Relaxed structures from a DFT study of an O vacancy near the interface of SiO2 on Si(110)

They can include metastable forms and reference structures, such as a clean host or a free molecule. Learned potentials proposed many of the starting structures, and made any amorphous part.

A periodic cell (H6O72Si152, charge +1, net moment 1 μB), relaxed in r2SCAN:
230
Lattice="10.8886 0 0 0 11.5491 0 -0.1241 0.8352 31.0585" pbc="T T T"
Si 1.428 4.032 0.227
Si 1.493 0.315 0.599
Si 7.897 2.142 0.624
Si 2.802 5.974 0.569
Si 7.936 6.073 0.624
Si 1.415 7.874 0.627
Si 2.885 2.214 0.707
Si 2.704 9.849 0.673
Si 6.604 0.188 0.81
Si 6.648 4.125 0.831
Si 6.666 8.031 0.836
Si 8.061 9.916 0.78
Si 0.014 4.086 2.268
Si 9.481 2.183 2.405
Si 9.506 6.019 2.411
Si -0.001 0.279 2.471
Si 10.87 7.935 2.516
Si 4.012 6.011 2.617
Si 9.527 9.891 2.595
Si 5.314 0.237 2.731
Si 4.02 2.207 2.742
Si 5.343 7.963 2.737
Si 3.967 9.87 2.663
Si 5.373 4.108 2.758
Si 8.166 2.181 4.42
Si 1.259 4.111 4.36
Si 8.178 6.019 4.422
Si 1.275 0.269 4.48
Si 6.791 0.261 4.54
Si 2.634 6.017 4.503
Si 1.278 7.948 4.499
Si 8.154 9.877 4.521
Si 2.617 2.192 4.578
Si 6.811 4.112 4.572
Si 6.798 7.946 4.56
Si 2.619 9.876 4.556
Si 10.839 4.106 6.348
Si 10.837 0.254 6.428
Si 9.479 2.187 6.387
Si 4.032 6.028 6.42
Si 9.479 6.037 6.396
Si 10.84 7.949 6.444
Si 4.038 9.885 6.446
Si 5.409 0.261 6.452
Si 4.035 2.195 6.46
Si 5.418 4.106 6.467
Si 5.41 7.946 6.463
Si 9.48 9.883 6.459
Si 8.127 2.182 8.33
Si 1.317 4.114 8.302
Si 8.125 6.032 8.336
Si 1.324 0.263 8.354
Si 6.756 0.265 8.38
Si 2.688 2.184 8.381
Si 6.76 4.114 8.391
Si 2.691 6.028 8.355
Si 1.326 7.962 8.367
Si 6.753 7.96 8.398
Si 2.696 9.88 8.385
Si 8.12 9.878 8.38
Si -0.034 4.111 10.245
Si 4.04 2.191 10.311
Si 9.49 2.188 10.256
Si 5.409 4.108 10.317
Si 4.043 6.04 10.293
Si 9.489 6.045 10.262
Si -0.025 7.958 10.303
Si 5.411 7.957 10.335
Si 4.043 9.888 10.328
Si 9.492 9.886 10.297
Si -0.031 11.804 10.288
Si 5.409 11.807 10.312
Si 2.675 2.183 12.227
Si 8.137 2.183 12.189
Si 1.321 4.124 12.185
Si 6.777 4.119 12.234
Si 2.692 6.039 12.217
Si 8.141 6.041 12.196
Si 1.324 7.969 12.25
Si 8.151 9.883 12.231
Si 1.319 11.807 12.228
Si 6.777 11.806 12.229
Si 6.774 7.976 12.268
Si 2.694 9.885 12.267
Si 4.062 2.177 14.128
Si 9.514 2.186 14.095
Si -0.026 4.113 14.119
Si 4.075 6.061 14.129
Si 9.494 6.053 14.121
Si 5.409 4.102 14.157
Si -0.021 7.965 14.194
Si 5.415 7.982 14.211
Si 4.032 9.897 14.226
Si 9.492 9.884 14.173
Si -0.024 11.805 14.165
Si 5.417 11.811 14.155
Si 8.208 2.193 16.03
Si 1.457 4.101 15.958
Si 8.072 6.042 15.991
Si 2.719 6.057 16.034
Si 2.774 2.155 16.079
Si 6.777 4.089 16.07
Si 8.077 9.896 16.061
Si 1.323 11.841 16.108
Si 6.78 11.849 16.072
Si 1.301 7.963 16.166
Si 6.701 7.982 16.2
Si 2.677 9.892 16.189
Si 9.501 5.935 17.816
Si 9.632 2.324 17.934
Si 0.175 4.187 17.866
Si 4.123 2.174 18.031
Si 5.458 4.105 18.041
Si 4.03 5.982 17.982
Si 10.681 7.956 18.015
Si 9.416 9.956 17.969
Si -0.05 11.815 18.045
Si 5.474 11.794 18.036
Si 5.288 7.934 18.181
Si 3.997 9.975 18.186
O 8.58 2.754 19.131
O 8.587 5.51 19.128
H 3.206 2.177 19.21
O 1.001 4.333 19.3
O 3.078 5.954 19.32
O 6.375 4.131 19.42
O 8.539 10.08 19.363
O 0.863 11.607 19.398
O 6.456 11.716 19.357
O 6.097 7.663 19.608
O 3.129 10.289 19.563
Si 7.965 4.134 19.729
Si 1.897 5.332 20.223
Si 0.273 7.924 20.309
Si 7.454 10.843 20.287
Si 1.762 10.666 20.37
O 1.018 6.561 20.797
O 1.054 9.27 20.763
H 9.83 7.951 20.94
Si 6.115 8.176 21.141
O 6.664 9.7 21.116
O 8.346 4.114 21.273
O 8.143 11.865 21.335
O 2.506 4.522 21.465
O 1.94 11.479 21.742
O 4.63 8.201 21.802
O 6.994 7.198 22.109
O 4.967 3.975 22.347
O 3.093 2.113 22.376
Si 3.371 3.698 22.528
Si 8.753 4.603 22.741
Si 7.739 0.833 22.82
O 6.654 2.021 22.755
O 9.212 6.166 22.795
Si 2.083 0.992 22.952
O 9.975 3.728 23.303
Si 8.125 7.269 23.289
Si 6.107 3.407 23.365
Si 4.435 8.329 23.409
O 0.714 1.7 23.451
O 8.417 8.868 23.457
O 9.039 1.29 23.646
O 7.374 4.394 23.588
O 7.022 11.169 23.582
O 3.19 9.277 23.76
Si 10.233 2.303 24.033
O 4.093 6.862 24.025
O 5.814 8.92 24.043
O 2.973 4.075 24.063
Si 7.223 9.711 24.204
O 2.695 11.78 24.246
O 0.777 10.094 24.609
H 0.338 9.251 24.738
Si 2.377 10.271 24.748
O 5.37 3.225 24.807
O 7.889 6.838 24.855
Si 3.944 3.788 25.34
O 10.212 2.561 25.647
Si 3.648 6.666 25.576
O 2.04 6.822 25.776
O 7.587 9.924 25.766
O 10.345 7.128 25.994
O 4.118 5.21 26.105
Si 8.854 6.471 26.106
O 9.12 4.88 26.183
H 6.685 0.727 26.261
O 3.272 2.688 26.298
O 2.858 10.021 26.279
O 4.39 7.851 26.374
Si 9.546 3.458 26.825
Si 0.842 7.019 26.836
Si 6.763 10.909 26.772
O 5.296 10.303 26.964
Si 4.07 9.287 27.054
O 8.199 2.795 27.446
O 8.143 7.043 27.437
O 1.35 1.36 27.585
Si 2.65 2.304 27.722
O 1.056 8.384 27.659
O 0.857 5.878 27.978
O 10.521 3.655 28.128
O 7.464 10.9 28.232
O 9.848 12.061 28.347
O 2.225 3.673 28.497
O 9.688 9.459 28.454
O 3.726 1.474 28.61
O 3.843 8.909 28.616
O 7.35 4.945 28.708
Si 0.522 12.163 28.749
O 5.948 2.799 28.839
Si 7.46 3.348 28.773
Si 0.856 4.495 28.814
Si 7.406 6.544 28.772
Si 0.359 9.225 28.827
O 5.904 7.147 28.851
O 1.103 10.661 28.938
Si 8.923 10.827 28.864
Si 4.742 7.99 29.602
Si 4.806 2.029 29.67
O 8.305 2.925 30.107
O 8.288 6.965 30.084
O 0.641 1.368 30.183
O 0.439 8.521 30.281
O 3.743 6.969 30.373
O 5.509 0.851 30.527
O 8.85 10.879 30.477
O 5.479 8.985 30.639
H 3.53 10.698 30.598
O 4.022 3.012 30.693
H 5.567 5.015 30.756

A periodic cell (H6O72Si152), relaxed in HSE06:
230
Lattice="10.8886 0 0 0 11.5491 0 -0.1241 0.8352 31.0585" pbc="T T T"
Si 1.442 4.037 0.26
Si 1.504 0.318 0.646
Si 2.809 5.988 0.599
Si 2.891 2.22 0.743
Si 7.902 2.156 0.665
Si 7.939 6.081 0.653
Si 1.422 7.881 0.667
Si 2.711 9.855 0.722
Si 6.608 0.201 0.843
Si 8.054 9.924 0.81
Si 6.655 4.132 0.869
Si 6.67 8.034 0.867
Si 0.018 4.095 2.296
Si 9.49 2.189 2.439
Si 9.514 6.023 2.434
Si 0 0.288 2.504
Si 10.871 7.944 2.545
Si 4.019 6.014 2.644
Si 9.533 9.896 2.615
Si 3.978 9.875 2.703
Si 5.317 0.249 2.762
Si 4.03 2.215 2.772
Si 5.378 4.12 2.791
Si 5.343 7.97 2.763
Si 8.171 2.191 4.449
Si 1.265 4.115 4.385
Si 8.183 6.027 4.445
Si 1.283 0.274 4.508
Si 2.634 6.028 4.525
Si 1.285 7.952 4.522
Si 8.158 9.886 4.54
Si 6.802 0.265 4.563
Si 2.619 2.203 4.599
Si 6.822 4.116 4.597
Si 6.808 7.948 4.578
Si 2.62 9.887 4.583
Si 10.839 0.265 6.447
Si 9.489 2.19 6.408
Si 10.841 4.117 6.367
Si 4.042 6.031 6.433
Si 9.488 6.04 6.412
Si 5.413 0.271 6.466
Si 4.044 2.198 6.474
Si 5.42 4.116 6.483
Si 5.414 7.955 6.476
Si 10.842 7.96 6.46
Si 4.049 9.888 6.462
Si 9.489 9.886 6.473
Si 8.128 2.194 8.342
Si 1.328 4.117 8.311
Si 8.127 6.043 8.345
Si 1.336 0.265 8.363
Si 6.765 0.269 8.389
Si 2.692 2.194 8.389
Si 6.769 4.117 8.401
Si 2.696 6.039 8.363
Si 1.338 7.964 8.373
Si 6.762 7.963 8.405
Si 2.701 9.889 8.395
Si 8.121 9.889 8.387
Si -0.031 4.122 10.247
Si 4.049 2.194 10.312
Si 9.501 2.191 10.258
Si 5.412 4.119 10.319
Si 4.053 6.044 10.294
Si 9.499 6.048 10.261
Si -0.02 7.968 10.302
Si 5.416 7.967 10.338
Si 4.055 9.891 10.329
Si 9.503 9.888 10.295
Si -0.027 11.814 10.287
Si 5.412 11.818 10.314
Si 2.677 2.194 12.219
Si 8.142 2.192 12.184
Si 1.329 4.129 12.181
Si 6.788 4.123 12.227
Si 2.696 6.05 12.214
Si 8.148 6.051 12.192
Si 1.335 7.974 12.242
Si 8.158 9.891 12.224
Si 1.329 11.809 12.22
Si 6.789 11.807 12.223
Si 6.786 7.978 12.264
Si 2.7 9.895 12.261
Si 4.073 2.18 14.109
Si 9.526 2.19 14.082
Si -0.02 4.122 14.111
Si 5.413 4.112 14.14
Si 4.085 6.068 14.119
Si 9.505 6.059 14.11
Si 5.423 11.82 14.141
Si -0.014 7.975 14.181
Si 5.422 7.992 14.202
Si 4.043 9.901 14.213
Si 9.501 9.887 14.161
Si -0.019 11.812 14.151
Si 1.472 4.105 15.941
Si 8.217 2.2 16.012
Si 6.794 4.093 16.039
Si 2.726 6.066 16.022
Si 8.078 6.053 15.974
Si 8.081 9.904 16.046
Si 2.785 2.162 16.055
Si 1.308 7.968 16.149
Si 1.336 11.847 16.087
Si 6.79 11.854 16.054
Si 6.707 7.987 16.191
Si 2.682 9.899 16.17
Si 0.187 4.197 17.843
Si 9.51 5.937 17.792
Si 9.648 2.333 17.906
Si 9.422 9.97 17.949
Si 4.141 2.18 17.998
Si 5.479 4.106 18.002
Si 4.047 5.977 17.962
Si 10.679 7.965 17.992
Si -0.039 11.825 18.017
Si 5.481 11.797 18.014
Si 5.287 7.94 18.171
Si 3.998 9.984 18.166
O 8.614 2.757 19.12
O 8.606 5.506 19.11
H 3.232 2.197 19.181
O 1.006 4.342 19.282
O 3.114 5.914 19.311
O 6.448 11.707 19.346
O 6.396 4.123 19.38
O 8.556 10.111 19.351
O 0.866 11.622 19.376
O 3.134 10.313 19.544
O 6.083 7.673 19.607
Si 7.981 4.132 19.7
Si 1.91 5.33 20.201
Si 0.29 7.93 20.275
Si 1.762 10.681 20.343
Si 7.457 10.85 20.27
O 1.063 9.28 20.725
O 1.054 6.578 20.759
H 9.86 7.945 20.933
Si 6.125 8.182 21.137
O 6.687 9.697 21.103
O 8.336 4.115 21.252
O 8.124 11.875 21.332
O 2.488 4.526 21.464
O 1.915 11.481 21.728
O 4.648 8.214 21.815
O 7 7.207 22.11
O 4.94 3.949 22.341
O 3.045 2.116 22.37
Si 3.342 3.693 22.524
Si 8.728 4.594 22.723
Si 7.721 0.823 22.82
O 6.634 2.006 22.772
O 9.199 6.151 22.789
Si 2.045 0.987 22.943
O 9.935 3.711 23.301
Si 8.128 7.262 23.293
Si 6.083 3.398 23.359
Si 4.45 8.337 23.417
O 0.677 1.686 23.453
O 8.428 8.857 23.463
O 7.343 4.395 23.558
O 7.014 11.15 23.571
O 9.012 1.278 23.659
O 3.226 9.306 23.766
Si 10.202 2.296 24.041
O 4.072 6.88 24.033
O 2.96 4.071 24.061
O 5.836 8.898 24.059
Si 7.237 9.702 24.205
O 2.668 11.786 24.237
O 0.8 10.061 24.623
O 5.353 3.229 24.804
H 0.38 9.214 24.767
Si 2.394 10.278 24.755
O 7.911 6.833 24.862
Si 3.929 3.792 25.338
Si 3.636 6.675 25.583
O 10.188 2.565 25.653
O 2.033 6.828 25.803
O 7.612 9.934 25.758
O 10.347 7.119 26.035
O 4.11 5.217 26.092
Si 8.854 6.468 26.129
O 9.113 4.879 26.201
H 6.694 0.727 26.254
O 3.259 2.705 26.308
O 2.889 10.037 26.281
O 4.384 7.852 26.383
Si 9.549 3.464 26.847
Si 6.787 10.911 26.769
Si 0.844 7.024 26.875
O 5.327 10.292 26.957
Si 4.092 9.292 27.062
O 8.213 2.803 27.489
O 8.132 7.039 27.452
O 1.369 1.367 27.628
Si 2.661 2.321 27.745
O 1.058 8.392 27.685
O 0.872 5.893 28.019
O 10.54 3.675 28.13
O 7.495 10.909 28.219
O 9.871 12.064 28.389
O 2.234 3.687 28.514
O 9.706 9.47 28.488
O 3.756 1.505 28.615
O 3.874 8.921 28.623
O 7.358 4.952 28.731
Si 7.475 3.36 28.817
Si 0.868 4.504 28.846
Si 7.406 6.548 28.8
Si 0.544 12.166 28.791
O 5.965 2.814 28.881
O 5.904 7.146 28.872
Si 0.373 9.234 28.862
Si 8.935 10.835 28.89
O 1.123 10.664 28.961
Si 4.752 7.999 29.626
Si 4.816 2.047 29.702
O 8.316 2.948 30.148
O 8.283 6.969 30.108
O 0.664 1.362 30.221
O 0.456 8.538 30.312
O 3.74 6.996 30.394
O 8.823 10.88 30.493
O 5.514 0.87 30.558
H 3.533 10.699 30.644
O 4.016 3.018 30.716
O 5.497 8.986 30.657
H 5.576 5.022 30.793

A periodic cell (H12O145Si304), relaxed in HSE06:
461
Lattice="10.8886 11.5491 0 -10.8886 11.5491 0 -0.1241 0.8352 31.0585" pbc="T T T"
Si 1.442 4.042 0.263
Si 1.527 15.638 0.547
Si 2.817 5.988 0.598
Si -9.383 11.865 0.645
Si 1.51 11.865 0.647
Si -2.961 13.712 0.645
Si -2.948 6.087 0.659
Si 1.426 7.877 0.673
Si -8.163 9.869 0.735
Si 2.716 9.852 0.725
Si 7.907 13.709 0.679
Si -8.004 13.771 0.745
Si -2.931 17.63 0.652
Si 2.861 17.595 0.695
Si 1.439 19.451 0.688
Si -2.83 9.931 0.814
Si 8.056 9.926 0.82
Si -4.266 11.765 0.846
Si 2.918 13.746 0.793
Si -4.214 8.042 0.871
Si 6.681 8.03 0.871
Si 6.612 11.755 0.858
Si -4.216 15.682 0.862
Si 6.659 15.687 0.882
Si 0.021 4.102 2.302
Si -1.392 2.194 2.449
Si -1.372 6.03 2.441
Si -1.386 13.747 2.447
Si 0.027 15.662 2.441
Si 0.004 0.292 2.508
Si 0.009 11.844 2.51
Si -1.371 17.585 2.458
Si 4.029 6.012 2.644
Si -0.011 7.949 2.552
Si -1.347 9.903 2.619
Si -0.011 19.504 2.559
Si -1.353 21.451 2.626
Si -6.897 9.884 2.715
Si 3.984 9.873 2.708
Si 4.064 17.59 2.714
Si -5.513 7.994 2.79
Si 5.351 7.969 2.767
Si -5.561 11.809 2.764
Si 5.335 11.789 2.786
Si -6.856 13.768 2.772
Si 4.057 13.754 2.812
Si -5.498 15.669 2.784
Si 5.392 15.672 2.812
Si 1.27 4.12 4.389
Si -2.696 6.034 4.455
Si 2.643 6.03 4.526
Si 1.293 7.954 4.528
Si -2.714 9.9 4.55
Si -9.6 11.828 4.512
Si 1.29 11.825 4.516
Si -2.712 13.745 4.452
Si 8.182 13.743 4.461
Si 1.284 15.673 4.479
Si -2.707 17.587 4.458
Si 1.292 19.511 4.537
Si -4.056 7.964 4.6
Si 6.808 7.955 4.589
Si -8.26 9.894 4.593
Si 2.627 9.888 4.589
Si 8.167 9.886 4.554
Si -4.08 11.821 4.57
Si 6.817 11.814 4.583
Si -8.264 13.757 4.602
Si 2.629 13.751 4.628
Si -4.061 15.669 4.597
Si 6.836 15.669 4.614
Si 2.646 17.591 4.567
Si -1.391 2.193 6.418
Si -0.04 4.121 6.373
Si -1.392 6.044 6.421
Si 4.046 6.034 6.436
Si -1.395 13.742 6.417
Si -0.045 15.672 6.425
Si -1.397 17.596 6.426
Si -0.042 0.267 6.453
Si -5.463 7.965 6.49
Si -0.039 7.964 6.465
Si 5.415 7.96 6.485
Si -6.833 9.894 6.472
Si -1.387 9.894 6.483
Si 4.053 9.893 6.47
Si -5.471 11.825 6.471
Si -0.04 11.821 6.457
Si 5.421 11.821 6.481
Si 4.056 13.748 6.496
Si -6.84 13.752 6.478
Si -5.464 15.669 6.484
Si 5.428 15.669 6.497
Si 4.056 17.59 6.462
Si -0.04 19.513 6.473
Si -1.392 21.438 6.486
Si 1.332 4.12 8.316
Si -2.758 13.745 8.347
Si 8.134 13.745 8.35
Si 1.335 15.671 8.35
Si -2.757 6.046 8.352
Si 2.7 6.041 8.366
Si -4.118 7.969 8.417
Si 1.343 7.968 8.378
Si 6.763 7.967 8.412
Si -8.183 9.893 8.403
Si -2.761 9.894 8.392
Si 2.704 9.894 8.401
Si 8.125 9.891 8.397
Si -9.548 11.817 8.37
Si -4.12 11.821 8.394
Si 1.342 11.82 8.373
Si 6.772 11.82 8.402
Si -8.193 13.746 8.392
Si 2.699 13.747 8.406
Si -4.117 15.669 8.403
Si 6.776 15.67 8.412
Si -2.762 17.596 8.354
Si 2.702 17.593 8.385
Si 1.344 19.517 8.385
Si -0.028 4.124 10.25
Si -1.384 2.194 10.266
Si 4.055 6.046 10.297
Si -1.386 6.051 10.267
Si -5.469 7.971 10.346
Si -0.017 7.971 10.305
Si 5.416 7.97 10.343
Si -6.831 9.893 10.336
Si -1.381 9.893 10.298
Si 4.057 9.894 10.334
Si -10.914 11.815 10.293
Si -5.476 11.819 10.316
Si -0.025 11.818 10.294
Si 5.415 11.819 10.323
Si -6.838 13.745 10.314
Si -1.386 13.743 10.265
Si 4.055 13.745 10.326
Si -5.476 15.67 10.319
Si -0.03 15.674 10.271
Si 5.416 15.671 10.329
Si -1.388 17.601 10.269
Si 4.059 17.597 10.311
Si -0.018 19.519 10.311
Si -1.383 21.44 10.304
Si 1.329 4.13 12.183
Si -2.74 6.053 12.196
Si 2.697 6.05 12.214
Si 1.336 7.975 12.243
Si -2.73 9.894 12.224
Si 8.158 9.893 12.232
Si -9.559 11.809 12.226
Si -4.1 11.809 12.223
Si 1.331 11.812 12.226
Si 6.791 11.809 12.23
Si -8.213 13.743 12.219
Si -2.748 13.742 12.187
Si 2.678 13.744 12.229
Si 8.143 13.742 12.19
Si -4.102 15.673 12.226
Si 1.33 15.679 12.198
Si 6.79 15.674 12.235
Si -2.743 17.602 12.194
Si 2.697 17.6 12.225
Si 1.335 19.523 12.25
Si -4.1 7.981 12.269
Si 6.786 7.981 12.267
Si -8.189 9.895 12.265
Si 2.699 9.897 12.263
Si -1.363 2.19 14.086
Si -0.024 4.123 14.109
Si -1.385 6.06 14.112
Si 4.083 6.068 14.119
Si -5.469 11.819 14.137
Si 5.423 11.82 14.147
Si -6.818 13.73 14.108
Si -1.364 13.74 14.084
Si 4.073 13.731 14.118
Si -5.479 15.661 14.135
Si -0.024 15.672 14.119
Si 5.412 15.662 14.146
Si -1.386 17.608 14.11
Si 4.084 17.617 14.127
Si -5.468 7.992 14.204
Si -0.016 7.975 14.179
Si 5.419 7.993 14.201
Si -6.848 9.899 14.216
Si -1.387 9.888 14.158
Si 4.042 9.902 14.212
Si -0.02 11.815 14.153
Si -0.018 19.523 14.186
Si -1.389 21.436 14.169
Si -0.021 23.36 14.155
Si 1.467 4.105 15.938
Si 1.468 15.655 15.946
Si -2.812 6.051 15.978
Si 2.721 6.066 16.018
Si -2.811 9.902 16.036
Si -4.101 11.851 16.043
Si -8.113 13.711 16.049
Si -2.677 13.748 16.012
Si 8.216 13.749 16.015
Si -4.098 15.642 16.033
Si 6.793 15.641 16.045
Si -2.815 17.603 15.972
Si 2.723 17.616 16.027
Si 1.306 7.967 16.144
Si 8.078 9.903 16.054
Si -9.557 11.844 16.09
Si 1.333 11.85 16.088
Si 6.79 11.854 16.057
Si 2.781 13.715 16.06
Si -4.183 7.984 16.19
Si 6.703 7.986 16.189
Si -8.216 9.895 16.17
Si 2.675 9.901 16.163
Si 1.3 19.514 16.154
Si 0.185 4.193 17.842
Si -1.38 5.934 17.794
Si 0.178 15.746 17.843
Si -1.386 17.488 17.789
Si -1.242 2.331 17.91
Si -1.466 9.965 17.933
Si -1.248 13.882 17.908
Si 4.038 5.975 17.957
Si -0.21 7.962 17.986
Si -5.424 11.79 17.99
Si -0.044 11.825 18.016
Si 5.475 11.797 18.012
Si -6.757 13.726 17.988
Si 4.137 13.731 18.003
Si -5.424 15.653 17.985
Si 5.478 15.654 18.008
Si 4.044 17.524 17.963
Si -0.216 19.515 18
Si -1.475 21.52 17.961
Si -0.041 23.372 18.022
Si -5.603 7.936 18.167
Si 5.275 7.94 18.159
Si -6.9 9.977 18.163
Si 3.994 9.983 18.152
O -2.28 5.503 19.114
O -2.284 14.31 19.12
O 8.611 14.303 19.122
O -2.299 17.058 19.1
H -7.661 13.738 19.175
H 3.23 13.742 19.187
O 1.007 4.335 19.28
O 3.114 5.908 19.312
O -2.343 10.096 19.327
O -4.457 11.692 19.319
O 6.438 11.712 19.346
O 0.996 15.893 19.281
O 3.108 17.464 19.31
O 8.55 10.12 19.364
O -10.026 11.618 19.382
O 0.859 11.616 19.376
O -4.51 15.671 19.363
O 6.396 15.673 19.385
O -7.757 10.312 19.545
O 3.128 10.303 19.531
O -4.799 7.661 19.598
O 6.064 7.683 19.6
Si -2.907 4.13 19.704
Si -2.928 15.686 19.688
Si 1.908 5.324 20.2
Si -3.445 10.839 20.238
Si 1.905 16.875 20.199
Si 0.285 7.925 20.27
Si -9.127 10.678 20.348
Si 1.761 10.671 20.335
Si 7.443 10.858 20.277
Si 0.29 19.476 20.281
O 1.059 9.273 20.721
O 1.065 20.825 20.731
O 1.048 6.572 20.754
O 1.052 18.122 20.766
H -1.034 7.94 20.926
H -1.026 19.492 20.944
Si -4.755 8.174 21.126
Si 6.098 8.191 21.129
O -4.2 9.69 21.087
O 6.667 9.704 21.103
O -2.598 15.682 21.243
O -2.549 4.11 21.256
O -2.787 11.878 21.285
O 8.099 11.886 21.342
O 2.48 4.522 21.467
O 2.486 16.059 21.452
O -8.973 11.477 21.734
O 1.93 11.466 21.72
O -6.232 8.217 21.801
O 4.623 8.224 21.809
O -3.879 7.207 22.106
O -3.919 18.755 22.094
O -5.957 15.499 22.344
O 4.937 15.505 22.343
O 3.067 13.648 22.352
O -7.85 13.662 22.378
Si -7.554 15.24 22.529
Si 3.342 15.229 22.511
Si -2.157 4.594 22.725
Si -2.177 16.144 22.709
O -1.682 6.149 22.789
Si -3.185 12.365 22.773
Si 7.707 12.379 22.834
O -4.279 13.543 22.754
O 6.622 13.565 22.807
O -1.72 17.703 22.794
Si 2.058 12.528 22.926
Si -8.845 12.53 22.952
O -0.946 15.26 23.235
O -0.954 3.707 23.307
Si -2.753 7.261 23.293
Si -2.8 18.812 23.281
Si -6.418 8.336 23.404
Si 4.429 8.34 23.413
O 0.687 13.238 23.411
Si -4.816 14.934 23.356
Si 6.077 14.969 23.373
O 0.674 1.676 23.466
O -2.448 8.855 23.46
O -3.87 11.144 23.545
O -2.485 20.404 23.45
O -3.544 4.408 23.559
O 7.002 11.155 23.584
O -1.869 12.815 23.565
O -3.544 15.914 23.566
O 9.007 12.825 23.664
O -7.644 9.299 23.766
O 3.2 9.301 23.768
Si -0.69 2.291 24.048
O 4.062 6.881 24.029
O 5.813 8.908 24.05
Si -0.695 13.836 23.962
O 2.934 15.596 24.043
O 4.112 18.42 24.008
O 2.952 4.068 24.066
O -5.037 8.897 24.051
Si -3.64 9.706 24.195
Si 7.219 9.701 24.204
O -8.217 11.778 24.244
O 2.663 11.785 24.233
O 0.786 10.075 24.639
H 0.412 20.72 24.607
O 0.811 21.589 24.612
H 0.362 9.23 24.784
Si -8.485 10.265 24.754
Si 2.382 10.281 24.761
O -5.545 14.764 24.801
O 5.342 14.835 24.819
O -3.056 18.387 24.844
O -2.973 6.834 24.862
Si -6.964 15.337 25.341
Si 3.892 15.347 25.333
Si 3.601 18.247 25.538
Si 3.634 6.674 25.582
O -0.774 14.085 25.569
O 1.999 18.507 25.643
O -0.707 2.562 25.66
O -3.272 9.948 25.747
O 2.032 6.825 25.808
O 7.602 9.916 25.757
O -0.598 18.703 25.928
O -0.544 7.113 26.047
O 4.111 5.215 26.088
Si -2.04 6.466 26.135
O -1.815 16.431 26.131
O 3.991 16.779 26.088
Si -2.076 18.023 26.084
O -1.785 4.875 26.21
O -7.998 10.03 26.286
O 2.885 10.037 26.284
H -4.239 12.265 26.254
H 6.723 12.267 26.277
O 3.26 14.23 26.296
O -7.632 14.252 26.316
O -6.526 7.835 26.378
O 4.381 7.853 26.379
Si -1.417 14.991 26.746
Si 0.808 18.59 26.729
Si -4.11 10.903 26.769
Si 6.794 10.896 26.778
Si -1.345 3.461 26.854
Si 0.844 7.017 26.881
O -5.553 10.251 26.975
O 5.322 10.298 26.954
Si -6.804 9.271 27.069
Si 4.091 9.292 27.061
O -2.744 14.356 27.431
O -2.748 18.581 27.438
O -2.769 7.039 27.454
O 8.211 14.347 27.503
O -9.516 12.895 27.624
O 1.387 12.865 27.612
O 1.054 8.383 27.697
Si 2.665 13.839 27.732
Si -8.23 13.858 27.749
O 0.888 17.325 27.699
O 1.017 19.866 27.681
O 0.877 5.883 28.021
O -0.388 15.143 27.988
O -0.353 3.671 28.137
O -3.388 10.916 28.212
O 7.5 10.868 28.229
O 9.879 12.026 28.381
O -1.01 12.059 28.39
O 2.226 3.67 28.523
O -1.187 9.463 28.496
O 2.198 15.193 28.49
O -1.185 20.98 28.526
O -7.029 8.896 28.63
O 3.883 8.92 28.624
O -7.135 13.045 28.624
O 3.766 13.053 28.619
Si 0.813 16.015 28.612
O -3.525 4.952 28.741
O -3.511 16.504 28.726
Si -3.486 6.549 28.807
Si -10.335 12.126 28.779
Si 0.552 12.152 28.792
Si -3.428 14.909 28.792
Si 7.477 14.909 28.83
Si -3.471 18.1 28.792
Si 0.866 4.497 28.851
O -4.992 7.137 28.889
Si 0.367 9.221 28.874
Si -1.951 10.834 28.89
Si 8.941 10.806 28.902
O -4.947 14.39 28.874
O 5.966 14.369 28.9
O -4.977 18.692 28.863
Si 0.379 20.738 28.862
O 1.132 22.17 28.927
O 1.12 10.648 28.983
Si -6.141 7.995 29.645
Si 4.762 7.995 29.624
Si -6.075 13.604 29.704
Si 4.813 13.602 29.715
O -2.607 6.974 30.113
O -2.582 14.474 30.115
O -2.603 18.532 30.103
O -10.216 12.867 30.213
O 0.687 12.91 30.215
O 8.32 14.5 30.162
O 0.578 16.399 30.164
O 0.45 8.523 30.324
O 0.505 20.063 30.32
O 3.747 6.994 30.393
O 3.748 18.553 30.445
O -2.067 10.884 30.493
O 8.826 10.883 30.504
H 3.539 10.695 30.648
O -5.357 12.438 30.557
O 5.509 12.429 30.578
O -5.388 8.995 30.662
O 5.511 8.976 30.659
H -7.346 10.711 30.652
O -6.878 14.57 30.72
O 4.004 14.575 30.721
H -5.297 16.575 30.788
H 5.576 16.568 30.81
